Relaxed structures: Fd-3m PrPt2(110) on Fm-3m TaN(100)

2 cells of PrPt2(110) on 9 of TaN(100), with [1-12] along [011]; the film is strained by +3.8% and −2.2% in the plane and −0.2% along its normal. The learned potential PET-MAD placed the film on the substrate, for up to three pairs of terminations. DFT then relaxed up to 6 Å on each side of the interface, with the rest of the substrate held and the rest of the film rigid, and the same atoms of each slab alone.

The interface (54 N, 20 Pr, 40 Pt and 54 Ta atoms), relaxed in r2SCAN+rVV10:
168
Lattice="-9.3095 0 0 -3.1032 -9.3095 0 0 0 40.32" pbc="T T F"
N -9.587 -6.307 7.17
N -6.484 -6.307 7.17
N -3.381 -6.307 7.17
N -9.587 -3.204 7.17
N -6.484 -3.204 7.17
N -3.381 -3.204 7.17
N -6.484 -0.101 7.17
N -3.381 -0.101 7.17
N -0.277 -0.101 7.17
Ta -11.14 -7.862 7.531
Ta -8.037 -7.862 7.531
Ta -4.934 -7.862 7.531
Ta -8.037 -4.759 7.531
Ta -4.934 -4.759 7.531
Ta -1.831 -4.759 7.531
Ta -8.037 -1.655 7.531
Ta -4.934 -1.655 7.531
Ta -1.831 -1.655 7.531
Ta -9.547 -6.285 9.456
Ta -6.444 -6.285 9.456
Ta -3.341 -6.285 9.456
Ta -9.547 -3.182 9.456
Ta -6.444 -3.182 9.456
Ta -3.341 -3.182 9.456
Ta -6.444 -0.079 9.456
Ta -3.341 -0.079 9.456
Ta -0.238 -0.079 9.456
N -11.098 -7.833 9.707
N -7.995 -7.833 9.707
N -4.892 -7.833 9.707
N -7.995 -4.73 9.707
N -4.892 -4.73 9.707
N -1.789 -4.73 9.707
N -7.995 -1.627 9.707
N -4.892 -1.627 9.707
N -1.789 -1.627 9.707
N -9.61 -6.299 11.711
N -6.507 -6.299 11.711
N -3.404 -6.299 11.711
N -9.61 -3.196 11.711
N -6.507 -3.196 11.711
N -3.404 -3.196 11.711
N -6.507 -0.093 11.711
N -3.404 -0.093 11.711
N -0.301 -0.093 11.711
Ta -11.154 -7.848 11.922
Ta -8.05 -7.848 11.922
Ta -4.947 -7.848 11.922
Ta -8.05 -4.745 11.922
Ta -4.947 -4.745 11.922
Ta -1.844 -4.745 11.922
Ta -8.05 -1.641 11.922
Ta -4.947 -1.641 11.922
Ta -1.844 -1.641 11.922
Ta -3.408 -6.391 13.937
Ta -6.306 -6.339 13.907
Ta -9.452 -6.094 13.924
Ta -9.52 -3.302 13.947
Ta -6.359 -3.117 13.91
Ta -3.264 -3.13 13.911
Ta -6.417 -0.139 13.932
Ta -3.373 -0.128 13.931
Ta -0.078 -0.025 13.938
N -10.942 -7.725 14.025
N -7.993 -7.809 14.116
N -1.875 -4.787 14.092
N -7.785 -4.709 14.111
N -1.671 -1.598 14.118
N -4.883 -7.992 14.176
N -4.824 -4.706 14.167
N -7.992 -1.706 14.19
N -4.845 -1.645 14.246
N -9.556 -6.13 16.09
Ta -10.936 -7.832 16.174
N -3.333 -6.438 16.168
N -6.375 -6.336 16.159
N -9.612 -3.255 16.22
N -6.388 -3.241 16.159
N -3.268 -3.135 16.175
N -6.424 -0.167 16.232
N -3.458 -0.063 16.188
N -0.078 -0.093 16.18
Ta -8.104 -7.766 16.326
Ta -1.935 -4.818 16.299
Ta -7.947 -4.729 16.309
Ta -1.77 -1.558 16.338
Ta -4.86 -7.973 16.355
Ta -4.81 -4.751 16.418
Ta -8.004 -1.742 16.447
Ta -4.899 -1.7 16.495
N -11.107 -7.863 18.267
Ta -9.525 -6.435 18.32
Ta -6.501 -6.328 18.287
Ta -3.189 -0.178 18.324
Ta -3.407 -6.289 18.393
N -1.698 -4.793 18.37
Ta -9.377 -3.097 18.411
Ta -6.39 -0.129 18.45
Ta -0.232 -0.018 18.369
N -7.86 -7.923 18.534
N -8.021 -4.804 18.477
Ta -3.397 -3.335 18.502
Ta -6.377 -3.114 18.523
N -4.978 -7.842 18.611
N -1.705 -1.713 18.551
N -5.002 -4.798 18.748
N -7.985 -1.473 18.714
N -4.781 -1.62 18.813
Pt -8.831 -7.88 20.663
Pt -4.059 -7.913 20.664
Pt -2.596 -3.298 20.893
Pt -7.205 -3.227 20.9
Pr -5.019 -5.027 21.407
Pr -4.751 -1.457 21.41
Pr -11.019 -6.096 21.676
Pr -8.072 -0.418 21.691
Pt -6.448 -7.905 22.022
Pt -8.027 -5.589 22.133
Pt -9.556 -3.251 22.117
Pt -1.762 -0.905 22.117
Pt -8.829 -7.995 23.318
Pt -4.056 -7.801 23.31
Pt -7.236 -3.272 23.491
Pt -2.559 -3.193 23.492
Pr -6.369 -6.162 24.618
Pr -3.422 -0.321 24.619
Pt -11.103 -7.902 24.718
Pt -3.328 -5.555 24.733
Pr -9.578 -5.016 24.72
Pr -9.534 -1.471 24.723
Pt -6.461 -0.928 24.739
Pt -4.9 -3.245 24.759
Pt -8.78 -7.896 26.09
Pt -4.122 -7.893 26.089
Pt -7.226 -3.238 26.089
Pt -2.574 -3.242 26.09
Pt -6.451 -7.895 27.456
Pr -11.101 -6.185 27.46
Pt -8.005 -5.566 27.459
Pr -4.906 -4.95 27.459
Pt -9.554 -3.241 27.456
Pr -4.895 -1.53 27.46
Pt -1.799 -0.911 27.459
Pr -8.009 -0.295 27.459
Pt -8.795 -7.922 28.843
Pt -4.104 -7.872 28.844
Pt -2.588 -3.267 28.843
Pt -7.207 -3.217 28.844
Pr -6.389 -6.179 30.105
Pr -9.612 -4.965 30.105
Pr -9.493 -1.524 30.105
Pr -3.405 -0.311 30.105
Pt -11.106 -7.904 30.234
Pt -4.9 -3.249 30.234
Pt -3.339 -5.571 30.288
Pt -6.442 -0.916 30.288
Pt -9.021 -8.071 31.927
Pt -3.891 -7.725 31.911
Pt -2.815 -3.417 31.927
Pt -6.994 -3.071 31.911
Pt -8.009 -5.568 32.521
Pt -1.803 -0.913 32.521
Pt -6.454 -7.893 32.573
Pt -9.557 -3.238 32.573
Pr -10.942 -6.063 33.047
Pr -5.08 -5.057 33.046
Pr -4.736 -1.408 33.047
Pr -8.183 -0.402 33.046

The slab of Fm-3m TaN(100) alone (54 N and 54 Ta atoms), relaxed in r2SCAN+rVV10:
108
Lattice="-9.3095 0 0 -3.1032 -9.3095 0 0 0 25.6" pbc="T T F"
N -9.587 -6.307 7.026
N -6.484 -6.307 7.026
N -3.381 -6.307 7.026
N -9.587 -3.204 7.026
N -6.484 -3.204 7.026
N -3.381 -3.204 7.026
N -6.484 -0.101 7.026
N -3.381 -0.101 7.026
N -0.277 -0.101 7.026
Ta -11.14 -7.862 7.387
Ta -8.037 -7.862 7.387
Ta -4.934 -7.862 7.387
Ta -8.037 -4.759 7.387
Ta -4.934 -4.759 7.387
Ta -1.831 -4.759 7.387
Ta -8.037 -1.655 7.387
Ta -4.934 -1.655 7.387
Ta -1.831 -1.655 7.387
Ta -9.547 -6.285 9.312
Ta -6.444 -6.285 9.312
Ta -3.341 -6.285 9.312
Ta -9.547 -3.182 9.312
Ta -6.444 -3.182 9.312
Ta -3.341 -3.182 9.312
Ta -6.444 -0.079 9.312
Ta -3.341 -0.079 9.312
Ta -0.238 -0.079 9.312
N -11.098 -7.833 9.563
N -7.995 -7.833 9.563
N -4.892 -7.833 9.563
N -7.995 -4.73 9.563
N -4.892 -4.73 9.563
N -1.789 -4.73 9.563
N -7.995 -1.627 9.563
N -4.892 -1.627 9.563
N -1.789 -1.627 9.563
N -9.61 -6.299 11.567
N -6.507 -6.299 11.567
N -3.404 -6.299 11.567
N -9.61 -3.196 11.567
N -6.507 -3.196 11.567
N -3.404 -3.196 11.567
N -6.507 -0.093 11.567
N -3.404 -0.093 11.567
N -0.301 -0.093 11.567
Ta -11.154 -7.848 11.778
Ta -8.05 -7.848 11.778
Ta -4.947 -7.848 11.778
Ta -8.05 -4.745 11.778
Ta -4.947 -4.745 11.778
Ta -1.844 -4.745 11.778
Ta -8.05 -1.641 11.778
Ta -4.947 -1.641 11.778
Ta -1.844 -1.641 11.778
Ta -9.315 -9.197 13.747
Ta -6.21 -9.199 13.748
Ta -3.084 -9.206 13.746
Ta -9.298 -6.104 13.746
Ta -6.2 -6.098 13.746
Ta -3.112 -6.094 13.748
Ta -9.316 -2.99 13.747
Ta -6.205 -2.998 13.748
Ta -3.091 -2.994 13.745
N -7.755 -7.652 14.022
N -4.653 -7.661 14.017
N -10.866 -7.644 14.018
N -1.548 -4.556 14.019
N -7.762 -4.548 14.016
N -4.655 -4.544 14.021
N -7.752 -1.451 14.024
N -4.659 -1.449 14.015
N -1.553 -1.438 14.018
N -9.386 -9.259 16.014
N -6.313 -9.286 16.007
N -3.182 -9.275 16.005
N -9.4 -6.185 16.003
N -6.276 -6.154 16.011
N -3.203 -6.174 16.012
N -9.399 -3.058 16.015
N -6.308 -3.085 16.008
N -3.171 -3.059 16.008
Ta -10.957 -7.713 16.224
Ta -7.827 -7.705 16.231
Ta -4.75 -7.735 16.223
Ta -7.86 -4.624 16.222
Ta -4.728 -4.596 16.229
Ta -1.631 -4.626 16.227
Ta -7.83 -1.511 16.232
Ta -4.755 -1.53 16.221
Ta -1.638 -1.494 16.225
Ta -9.3 -9.185 18.145
Ta -6.189 -9.18 18.144
Ta -3.081 -9.201 18.144
Ta -9.29 -6.088 18.143
Ta -6.196 -6.089 18.144
Ta -3.093 -6.071 18.145
Ta -9.301 -2.973 18.146
Ta -6.189 -2.979 18.146
Ta -3.09 -2.992 18.144
N -10.866 -7.644 18.527
N -7.758 -7.647 18.546
N -4.646 -7.646 18.527
N -7.759 -4.541 18.524
N -4.66 -4.543 18.544
N -1.544 -4.542 18.54
N -7.752 -1.441 18.549
N -4.65 -1.438 18.523
N -1.558 -1.44 18.534

The strained slab of Fd-3m PrPt2(110) alone (20 Pr and 40 Pt atoms), relaxed in r2SCAN+rVV10:
60
Lattice="-9.3095 0 0 -3.1032 -9.3095 0 0 0 25.92" pbc="T T F"
Pr -5.279 -5.423 6.754
Pr -8.379 -0.767 6.772
Pt -4.107 -8.025 7.022
Pt -7.207 -3.377 7.021
Pt -9.154 -8.403 7.17
Pt -2.949 -3.749 7.169
Pr -11.195 -6.399 8.127
Pr -4.985 -1.749 8.125
Pt -6.53 -7.999 8.301
Pt -9.632 -3.344 8.3
Pt -8.052 -5.635 8.372
Pt -1.844 -0.98 8.372
Pt -4.17 -7.881 9.646
Pt -7.274 -3.223 9.644
Pt -8.782 -7.905 9.701
Pt -2.574 -3.251 9.701
Pr -6.312 -6.043 10.737
Pr -9.42 -1.392 10.742
Pt -11.109 -7.867 11.014
Pt -3.308 -5.539 11.041
Pr -9.563 -4.946 10.968
Pt -4.902 -3.21 11.014
Pt -6.413 -0.884 11.04
Pr -3.359 -0.288 10.968
Pt -8.785 -7.857 12.34
Pt -4.128 -7.854 12.34
Pt -7.231 -3.199 12.34
Pt -2.579 -3.202 12.34
Pt -6.456 -7.856 13.707
Pr -11.106 -6.146 13.71
Pt -8.01 -5.526 13.71
Pr -4.911 -4.91 13.709
Pt -9.559 -3.201 13.707
Pr -4.9 -1.491 13.71
Pt -1.804 -0.872 13.71
Pr -8.014 -0.255 13.709
Pt -8.8 -7.882 15.094
Pt -4.11 -7.832 15.094
Pt -7.213 -3.177 15.094
Pt -2.594 -3.227 15.094
Pr -6.395 -6.139 16.356
Pr -9.617 -4.926 16.355
Pr -9.498 -1.485 16.356
Pr -3.41 -0.271 16.355
Pt -11.111 -7.864 16.485
Pt -3.344 -5.531 16.538
Pt -4.905 -3.209 16.485
Pt -6.447 -0.876 16.538
Pt -9.027 -8.032 18.178
Pt -3.896 -7.686 18.162
Pt -2.82 -3.377 18.178
Pt -6.999 -3.031 18.162
Pt -6.46 -7.853 18.823
Pt -8.015 -5.528 18.771
Pt -9.563 -3.199 18.823
Pt -1.808 -0.874 18.771
Pr -10.947 -6.023 19.298
Pr -5.085 -5.018 19.296
Pr -4.741 -1.369 19.298
Pr -8.188 -0.363 19.296

The interface (54 N, 20 Pr, 40 Pt and 54 Ta atoms), relaxed in r2SCAN+rVV10:
168
Lattice="-9.3095 0 0 -3.1032 -9.3095 0 0 0 40.32" pbc="T T F"
N -9.587 -6.307 6.91
N -6.484 -6.307 6.91
N -3.381 -6.307 6.91
N -9.587 -3.204 6.91
N -6.484 -3.204 6.91
N -3.381 -3.204 6.91
N -6.484 -0.101 6.91
N -3.381 -0.101 6.91
N -0.277 -0.101 6.91
Ta -11.14 -7.862 7.271
Ta -8.037 -7.862 7.271
Ta -4.934 -7.862 7.271
Ta -8.037 -4.759 7.271
Ta -4.934 -4.759 7.271
Ta -1.831 -4.759 7.271
Ta -8.037 -1.655 7.271
Ta -4.934 -1.655 7.271
Ta -1.831 -1.655 7.271
Ta -9.547 -6.285 9.196
Ta -6.444 -6.285 9.196
Ta -3.341 -6.285 9.196
Ta -9.547 -3.182 9.196
Ta -6.444 -3.182 9.196
Ta -3.341 -3.182 9.196
Ta -6.444 -0.079 9.196
Ta -3.341 -0.079 9.196
Ta -0.238 -0.079 9.196
N -11.098 -7.833 9.447
N -7.995 -7.833 9.447
N -4.892 -7.833 9.447
N -7.995 -4.73 9.447
N -4.892 -4.73 9.447
N -1.789 -4.73 9.447
N -7.995 -1.627 9.447
N -4.892 -1.627 9.447
N -1.789 -1.627 9.447
N -9.61 -6.299 11.451
N -6.507 -6.299 11.451
N -3.404 -6.299 11.451
N -9.61 -3.196 11.451
N -6.507 -3.196 11.451
N -3.404 -3.196 11.451
N -6.507 -0.093 11.451
N -3.404 -0.093 11.451
N -0.301 -0.093 11.451
Ta -11.154 -7.848 11.662
Ta -8.05 -7.848 11.662
Ta -4.947 -7.848 11.662
Ta -8.05 -4.745 11.662
Ta -4.947 -4.745 11.662
Ta -1.844 -4.745 11.662
Ta -8.05 -1.641 11.662
Ta -4.947 -1.641 11.662
Ta -1.844 -1.641 11.662
Ta -9.468 -6.118 13.642
Ta -3.239 -9.285 13.653
Ta -6.35 -9.21 13.659
Ta -6.435 -6.31 13.651
Ta -3.223 -6.297 13.654
Ta -9.579 -3.325 13.669
Ta -6.287 -3.063 13.675
Ta -3.339 -3.108 13.664
N -8.061 -1.742 13.729
Ta -6.495 -0.121 13.735
N -4.843 -4.77 13.824
N -4.753 -1.432 13.838
N -8.056 -7.811 13.909
N -10.952 -7.734 13.907
N -4.775 -7.732 13.915
N -7.832 -4.64 13.872
N -1.715 -1.564 13.856
N -1.853 -4.716 13.983
Ta -8.051 -1.485 15.821
N -3.262 -9.168 15.886
N -9.47 -6.19 15.927
N -6.361 -6.194 15.916
N -9.47 -3.201 15.912
N -6.603 -3.116 15.851
N -3.34 -0.103 15.922
N -3.336 -6.242 16.003
Ta -4.897 -4.518 15.977
N -3.207 -3.09 15.959
Ta -4.883 -1.734 15.993
N -6.359 -0.093 15.975
Ta -7.968 -7.789 16.143
Ta -4.917 -7.825 16.109
Ta -10.915 -7.746 16.135
Ta -7.949 -4.76 16.133
Ta -1.667 -1.553 16.096
Ta -1.792 -4.707 16.225
N -7.85 -1.586 17.913
Ta -6.235 -3.059 17.998
Ta -0.33 -0.148 18.026
Ta -6.388 -6.454 18.1
N -4.82 -4.706 18.129
Ta -9.562 -3.011 18.079
N -4.798 -1.583 18.128
Ta -3.348 -0.077 18.098
Ta -9.505 -9.208 18.197
Ta -9.651 -6.237 18.217
Ta -3.162 -6.147 18.243
N -7.92 -4.62 18.243
Ta -3.22 -3.263 18.19
N -11.158 -7.833 18.315
N -4.752 -7.847 18.328
N -1.887 -1.605 18.432
N -7.981 -7.738 18.477
N -1.632 -4.601 18.553
Pt -8.276 -1.275 20.016
Pt -5.263 -5.454 20.165
Pr -4.196 -8.217 20.943
Pr -7.712 -4.13 20.872
Pt -5.784 -1.101 21.032
Pr -7.583 -7.586 21.061
Pt -2.654 -5.708 21.105
Pt -10.452 -8.042 21.215
Pt -4.198 -3.27 21.213
Pr -1.452 -2.51 21.187
Pt -3.508 -0.801 22.423
Pt -9.706 -5.637 22.45
Pt -8.127 -1.046 22.556
Pt -4.963 -5.631 22.672
Pt -7.371 -5.658 23.849
Pr -5.912 -2.77 23.778
Pt -1.168 -0.947 23.849
Pr -8.946 -8.647 23.895
Pt -5.813 -7.955 23.929
Pr -2.707 -7.383 23.88
Pr -2.746 -3.925 23.942
Pt -8.984 -3.334 23.865
Pt -9.685 -5.686 25.232
Pt -8.155 -1.021 25.243
Pt -3.499 -1.03 25.215
Pt -5.07 -5.651 25.29
Pr -4.268 -8.602 26.606
Pt -10.481 -7.983 26.606
Pr -7.382 -7.367 26.605
Pt -2.721 -5.658 26.602
Pr -7.371 -3.947 26.606
Pt -4.275 -3.328 26.606
Pr -1.176 -2.712 26.605
Pt -5.824 -1.003 26.602
Pt -5.082 -5.684 27.924
Pt -8.185 -1.029 27.924
Pt -9.707 -5.662 28.029
Pt -3.5 -1.008 28.029
Pr -8.805 -8.575 29.334
Pr -2.745 -7.397 29.305
Pr -2.599 -3.921 29.334
Pr -5.848 -2.742 29.305
Pt -5.777 -8.005 29.409
Pt -7.384 -5.709 29.384
Pt -8.88 -3.35 29.409
Pt -1.177 -1.054 29.384
Pt -5.019 -5.639 30.61
Pt -8.122 -0.985 30.61
Pt -9.421 -5.444 31.124
Pt -3.215 -0.789 31.124
Pt -10.458 -7.92 31.768
Pt -4.252 -3.265 31.768
Pt -2.659 -5.622 31.873
Pt -5.763 -0.967 31.873
Pr -4.043 -8.492 32.427
Pr -7.565 -7.528 32.431
Pr -7.147 -3.838 32.427
Pr -1.359 -2.874 32.431
Pt -5.275 -5.953 33.193
Pt -8.378 -1.299 33.193

The strained slab of Fd-3m PrPt2(110) alone (20 Pr and 40 Pt atoms), relaxed in r2SCAN+rVV10:
60
Lattice="-9.3095 0 0 -3.1032 -9.3095 0 0 0 26.88" pbc="T T F"
Pt -5.433 -6.064 6.869
Pt -8.536 -1.41 6.869
Pr -4.228 -8.645 7.841
Pr -7.332 -3.99 7.842
Pr -7.612 -7.596 7.91
Pr -1.406 -2.941 7.91
Pt -2.828 -5.822 8.21
Pt -5.931 -1.168 8.21
Pt -10.598 -8.117 8.33
Pt -4.391 -3.462 8.33
Pt -9.665 -5.638 9.091
Pt -3.459 -0.983 9.09
Pt -5.157 -5.837 9.449
Pt -8.26 -1.182 9.449
Pt -5.928 -8.156 10.723
Pt -7.516 -5.853 10.687
Pt -9.031 -3.501 10.723
Pt -1.31 -1.198 10.687
Pr -9.007 -8.762 10.784
Pr -2.86 -7.555 10.791
Pr -2.801 -4.107 10.784
Pr -5.963 -2.9 10.792
Pt -9.841 -5.844 12.058
Pt -5.206 -5.823 12.103
Pt -8.309 -1.168 12.103
Pt -3.635 -1.189 12.058
Pr -4.411 -8.767 13.459
Pt -10.624 -8.148 13.459
Pr -7.525 -7.531 13.458
Pt -2.864 -5.822 13.456
Pr -7.514 -4.112 13.459
Pt -4.418 -3.493 13.459
Pr -1.319 -2.876 13.458
Pt -5.967 -1.167 13.456
Pt -5.225 -5.848 14.778
Pt -8.328 -1.193 14.778
Pt -9.85 -5.827 14.882
Pt -3.643 -1.172 14.882
Pr -8.948 -8.74 16.187
Pr -2.888 -7.561 16.159
Pt -7.526 -5.874 16.237
Pr -2.742 -4.085 16.187
Pr -5.991 -2.906 16.159
Pt -1.32 -1.219 16.237
Pt -5.92 -8.169 16.262
Pt -9.023 -3.514 16.262
Pt -5.162 -5.804 17.463
Pt -8.265 -1.149 17.463
Pt -9.564 -5.608 17.977
Pt -3.358 -0.953 17.977
Pt -10.601 -8.084 18.621
Pt -4.394 -3.429 18.621
Pt -2.802 -5.786 18.726
Pt -5.905 -1.131 18.726
Pr -4.186 -8.657 19.28
Pr -7.708 -7.693 19.285
Pr -7.289 -4.002 19.28
Pr -1.502 -3.038 19.285
Pt -5.418 -6.118 20.047
Pt -8.521 -1.463 20.047

The interface (54 N, 20 Pr, 40 Pt and 54 Ta atoms), relaxed in r2SCAN+rVV10:
168
Lattice="-9.3095 0 0 -3.1032 -9.3095 0 0 0 40.32" pbc="T T F"
N -9.587 -6.307 7.141
N -6.484 -6.307 7.141
N -3.381 -6.307 7.141
N -9.587 -3.204 7.141
N -6.484 -3.204 7.141
N -3.381 -3.204 7.141
N -6.484 -0.101 7.141
N -3.381 -0.101 7.141
N -0.277 -0.101 7.141
Ta -11.14 -7.862 7.502
Ta -8.037 -7.862 7.502
Ta -4.934 -7.862 7.502
Ta -8.037 -4.759 7.502
Ta -4.934 -4.759 7.502
Ta -1.831 -4.759 7.502
Ta -8.037 -1.655 7.502
Ta -4.934 -1.655 7.502
Ta -1.831 -1.655 7.502
Ta -9.547 -6.285 9.428
Ta -6.444 -6.285 9.428
Ta -3.341 -6.285 9.428
Ta -9.547 -3.182 9.428
Ta -6.444 -3.182 9.428
Ta -3.341 -3.182 9.428
Ta -6.444 -0.079 9.428
Ta -3.341 -0.079 9.428
Ta -0.238 -0.079 9.428
N -11.098 -7.833 9.679
N -7.995 -7.833 9.679
N -4.892 -7.833 9.679
N -7.995 -4.73 9.679
N -4.892 -4.73 9.679
N -1.789 -4.73 9.679
N -7.995 -1.627 9.679
N -4.892 -1.627 9.679
N -1.789 -1.627 9.679
N -9.61 -6.299 11.682
N -6.507 -6.299 11.682
N -3.404 -6.299 11.682
N -9.61 -3.196 11.682
N -6.507 -3.196 11.682
N -3.404 -3.196 11.682
N -6.507 -0.093 11.682
N -3.404 -0.093 11.682
N -0.301 -0.093 11.682
Ta -11.154 -7.848 11.893
Ta -8.05 -7.848 11.893
Ta -4.947 -7.848 11.893
Ta -8.05 -4.745 11.893
Ta -4.947 -4.745 11.893
Ta -1.844 -4.745 11.893
Ta -8.05 -1.641 11.893
Ta -4.947 -1.641 11.893
Ta -1.844 -1.641 11.893
Ta -3.206 -9.267 13.871
Ta -9.48 -9.236 13.891
Ta -9.488 -6.305 13.941
Ta -3.296 -6.273 13.871
Ta -6.302 -6.123 13.87
Ta -6.375 -3.241 13.904
Ta -9.355 -3.122 13.851
Ta -3.268 -3.016 13.928
Ta -3.265 -0.188 13.941
N -7.781 -7.77 13.978
N -1.718 -4.666 14.023
N -1.553 -1.567 14.038
N -4.879 -7.821 14.114
N -4.955 -1.583 14.131
N -7.863 -1.542 14.143
N -11.047 -7.741 14.211
N -7.949 -4.751 14.184
N -4.719 -4.633 14.161
N -9.576 -9.272 16.134
Ta -7.985 -7.858 16.085
N -6.437 -6.309 16.146
N -3.216 -6.173 16.131
N -6.382 -3.181 16.141
N -9.368 -3.062 16.107
N -0.286 -0.072 16.139
N -9.56 -6.284 16.223
Ta -1.7 -4.548 16.198
N -3.457 -3.209 16.171
Ta -1.808 -1.731 16.181
N -3.223 -0.008 16.21
Ta -4.88 -1.511 16.349
Ta -4.797 -7.718 16.389
Ta -4.864 -4.833 16.4
Ta -7.995 -4.749 16.413
Ta -7.928 -1.507 16.396
Ta -11.181 -7.822 16.46
N -7.93 -7.785 18.227
N -1.818 -4.742 18.339
Ta -9.604 -3.296 18.303
Ta -6.425 -3.069 18.27
Ta -3.239 -2.976 18.335
N -1.658 -1.557 18.294
Ta -3.228 -6.279 18.358
Ta -6.583 -6.121 18.387
Ta -6.208 -0.101 18.367
Ta -0.142 -0.112 18.354
N -4.937 -7.809 18.491
Ta -3.364 -0.161 18.478
N -10.928 -7.833 18.591
Ta -9.426 -6.166 18.55
N -4.806 -4.652 18.553
N -4.874 -1.703 18.647
N -7.946 -4.53 18.722
N -7.97 -1.631 18.68
Pt -7.939 -8.07 20.887
Pr -10.96 -8.397 21.026
Pr -4.915 -7.62 20.972
Pr -4.792 -4.062 20.979
Pr -8.034 -2.738 21.026
Pt -3.296 -1.098 20.981
Pt -9.475 -5.694 21.073
Pt -1.73 -3.407 21.053
Pt -2.6 -5.778 22.145
Pt -0.891 -0.966 22.121
Pt -7.088 -5.75 22.174
Pt -5.651 -1.082 22.194
Pt -6.399 -3.392 23.622
Pt -7.943 -1.039 23.635
Pr -6.423 -8.701 23.655
Pt -3.295 -8.044 23.684
Pr -9.458 -7.405 23.7
Pt -4.841 -5.729 23.652
Pr -9.489 -3.96 23.728
Pr -3.293 -2.814 23.689
Pt -2.491 -5.703 24.947
Pt -0.978 -1.079 24.943
Pt -7.173 -5.712 24.964
Pt -5.624 -1.082 24.98
Pr -11.042 -8.665 26.337
Pt -7.946 -8.046 26.337
Pr -4.847 -7.429 26.336
Pt -9.495 -5.72 26.334
Pr -4.836 -4.01 26.337
Pt -1.74 -3.391 26.337
Pr -7.95 -2.775 26.336
Pt -3.289 -1.066 26.334
Pt -7.17 -5.721 27.707
Pt -2.512 -5.718 27.706
Pt -5.615 -1.063 27.706
Pt -0.963 -1.067 27.707
Pr -6.317 -8.608 29.139
Pt -3.288 -8.048 29.084
Pr -9.575 -7.481 29.136
Pt -4.842 -5.721 29.064
Pr -9.421 -3.954 29.139
Pt -6.391 -3.393 29.084
Pr -3.369 -2.827 29.136
Pt -7.945 -1.066 29.064
Pt -7.152 -5.712 30.389
Pt -2.532 -5.736 30.394
Pt -5.635 -1.081 30.394
Pt -0.945 -1.057 30.389
Pt -7.955 -8.045 31.665
Pt -9.5 -5.714 31.737
Pt -1.748 -3.39 31.665
Pt -3.294 -1.059 31.737
Pr -10.864 -8.508 32.454
Pr -5.056 -7.569 32.474
Pr -4.657 -3.853 32.454
Pr -8.159 -2.914 32.474
Pt -2.697 -5.879 32.993
Pt -7.009 -5.54 32.989
Pt -5.8 -1.224 32.993
Pt -0.802 -0.885 32.989

The strained slab of Fd-3m PrPt2(110) alone (20 Pr and 40 Pt atoms), relaxed in r2SCAN+rVV10:
60
Lattice="-9.3095 0 0 -3.1032 -9.3095 0 0 0 25.6" pbc="T T F"
Pr -10.982 -8.45 6.859
Pr -5.066 -7.408 6.859
Pr -4.776 -3.795 6.859
Pr -8.169 -2.754 6.859
Pt -9.575 -5.601 7.138
Pt -3.369 -0.946 7.138
Pt -8.024 -7.929 7.231
Pt -1.818 -3.274 7.231
Pt -2.744 -5.736 7.977
Pt -7.096 -5.468 7.977
Pt -5.847 -1.082 7.977
Pt -0.89 -0.813 7.977
Pt -3.367 -7.93 9.523
Pt -4.92 -5.604 9.528
Pt -6.47 -3.276 9.523
Pt -8.023 -0.95 9.528
Pr -6.451 -8.557 9.648
Pr -9.594 -7.305 9.647
Pr -9.555 -3.902 9.648
Pr -3.388 -2.651 9.647
Pt -7.233 -5.603 10.889
Pt -2.606 -5.602 10.888
Pt -5.709 -0.947 10.888
Pt -1.026 -0.948 10.889
Pr -11.12 -8.548 12.267
Pt -8.024 -7.929 12.266
Pr -4.925 -7.313 12.266
Pt -9.573 -5.604 12.263
Pr -4.914 -3.893 12.267
Pt -1.818 -3.274 12.266
Pr -8.028 -2.658 12.266
Pt -3.367 -0.949 12.263
Pt -7.248 -5.605 13.636
Pt -2.59 -5.601 13.636
Pt -5.693 -0.947 13.636
Pt -1.041 -0.95 13.636
Pt -3.366 -7.931 15.013
Pt -4.92 -5.604 14.994
Pt -6.469 -3.276 15.013
Pt -8.023 -0.95 14.994
Pr -6.395 -8.492 15.069
Pr -9.653 -7.365 15.065
Pr -9.498 -3.837 15.069
Pr -3.447 -2.71 15.065
Pt -7.23 -5.595 16.318
Pt -2.61 -5.62 16.323
Pt -5.713 -0.965 16.323
Pt -1.023 -0.94 16.318
Pt -8.033 -7.928 17.594
Pt -1.827 -3.274 17.594
Pt -9.578 -5.597 17.666
Pt -3.372 -0.943 17.666
Pr -10.942 -8.391 18.383
Pr -5.134 -7.452 18.403
Pr -4.735 -3.736 18.383
Pr -8.237 -2.797 18.403
Pt -2.775 -5.762 18.922
Pt -7.087 -5.423 18.918
Pt -5.878 -1.107 18.922
Pt -0.88 -0.769 18.918
